Relaxed surfaces of AgBS2 (I-42d)

Miller indices refer to the conventional cell with roughly a = 5.4 Å, c = 8.9 Å. A slab's termination, or an adsorbate's site, needn't be the most stable one. Unless it was free, the lattice is the bulk crystal's, which may come from another functional.

A (102) slab (14 Ag, 14 B and 28 S atoms), relaxed in r2SCAN:
56
Lattice="5.4978 0 0 0 13.9229 0 0 0 25.1224" pbc="T T F"
S 4.33 2.176 6.951
S 4.699 5.167 7.314
S 3.474 12.032 7.418
Ag 5.168 13.871 7.729
Ag 5.389 10.551 7.784
B 5.128 3.438 7.906
S 4.226 8.171 7.901
B 5.319 6.705 8.19
S 1.574 6.74 8.691
Ag 2.74 1.247 8.764
Ag 2.958 4.556 9.073
B 2.86 11.707 9.139
B 2.789 8.257 9.204
S 1.889 9.937 9.158
S 0.87 3.111 9.259
S 1.398 13.079 9.47
S 4.117 11.714 10.632
Ag 0.111 6.147 10.67
S 4.605 0.883 10.806
Ag 5.491 9.607 10.828
B 0.021 2.581 10.93
S 3.643 7.79 10.897
B 0.02 13.061 10.863
S 4.15 3.991 11.211
S 1.384 2.549 12.301
Ag 2.772 0.422 12.494
B 2.728 3.936 12.551
S 1.797 5.67 12.561
B 2.728 7.404 12.572
Ag 2.772 10.918 12.629
S 0.886 12.631 12.561
S 1.384 8.79 12.821
S 4.15 7.348 13.912
S 3.643 3.549 14.226
B 0.021 8.758 14.192
Ag 5.491 1.733 14.294
S 4.605 10.457 14.317
B 0.02 12.201 14.26
Ag 0.111 5.193 14.452
S 4.117 13.548 14.491
S 1.398 12.183 15.653
B 2.789 3.083 15.918
S 0.87 8.228 15.864
S 1.889 1.403 15.965
Ag 2.958 6.784 16.05
B 2.86 13.556 15.984
S 1.574 4.599 16.431
Ag 2.74 10.092 16.358
B 5.319 4.635 16.932
S 4.226 3.168 17.222
B 5.128 7.901 17.216
Ag 5.389 0.789 17.339
Ag 5.168 11.391 17.393
S 3.474 13.231 17.704
S 4.699 6.173 17.808
S 4.33 9.163 18.171

A (103) slab (20 Ag, 20 B and 40 S atoms), relaxed in r2SCAN with the first 30 atoms held:
80
Lattice="9.6851 0 0 3.1208 10.5434 0 0 0 27.0405" pbc="T T F"
B 2.205 2.214 11.308
B 3.766 7.486 11.308
Ag 5.488 1.242 11.94
S 3.817 3.17 11.851
Ag 7.048 6.514 11.94
S 5.377 8.442 11.851
S 7.659 2.547 12.256
S 9.219 7.819 12.256
Ag 8.77 0.271 12.572
Ag 10.33 5.543 12.572
S 1.536 0.979 12.662
S 3.096 6.251 12.662
B 3.927 4.571 13.204
B 5.488 9.843 13.204
S 5.818 4.931 13.52
S 7.379 10.202 13.52
B 7.209 3.6 13.836
B 8.77 8.871 13.836
S 8.821 4.556 14.379
S 10.381 9.828 14.379
Ag 0.806 2.628 14.468
Ag 2.367 7.9 14.468
S 2.977 3.933 14.784
S 4.538 9.205 14.784
Ag 4.088 1.657 15.1
Ag 5.649 6.928 15.1
S 6.539 2.365 15.19
S 8.1 7.636 15.19
B 7.371 0.685 15.732
B 8.931 5.957 15.732
S 9.805 9.859 6.903
S 2.826 3.479 7.441
S 4.494 8.678 7.528
Ag 11.788 8.73 7.548
S 5.267 1.756 7.9
Ag 10.255 2.84 7.977
B 6.095 0.08 8.343
S 7.069 7.368 8.284
B 3.578 2.185 8.46
B 5.22 7.464 8.602
Ag 2.06 5.186 9.133
Ag 0.377 0.033 9.169
S 8.434 1.975 9.275
B 8.16 6.34 9.374
S 9.927 6.937 9.394
S 2.703 1.167 9.771
Ag 5.336 3.544 9.766
S 4.349 6.373 9.831
Ag 6.811 9.305 9.962
S 7.61 4.778 10.085
S 9.237 10.07 10.116
B 10.139 8.416 10.638
B 8.734 3.152 10.684
S 12.046 8.82 10.898
S 10.558 3.607 11.045
S 10.802 6.401 16.011
S 9.286 1.038 16.112
B 2.411 5.027 16.363
B 4.083 10.201 16.401
S 2.612 0.556 16.933
S 4.239 5.773 16.971
Ag 7.386 9.166 17.073
S 7.797 5.393 17.186
S 6.439 0.031 17.296
Ag 5.438 3.485 17.29
S 3.454 8.835 17.636
B 4.627 7.394 17.661
Ag 9.263 3.207 17.769
S 2.006 3.872 17.76
Ag 10.649 8.244 17.962
B 6.197 1.408 18.537
B 7.683 6.742 18.461
B 2.943 0.943 18.72
S 6.101 7.683 18.758
Ag 10.539 5.517 19.072
S 4.538 1.89 19.156
S 7.48 2.301 19.415
Ag 9.482 1.001 19.523
S 8.959 7.24 19.628
S 2.029 0.587 20.155
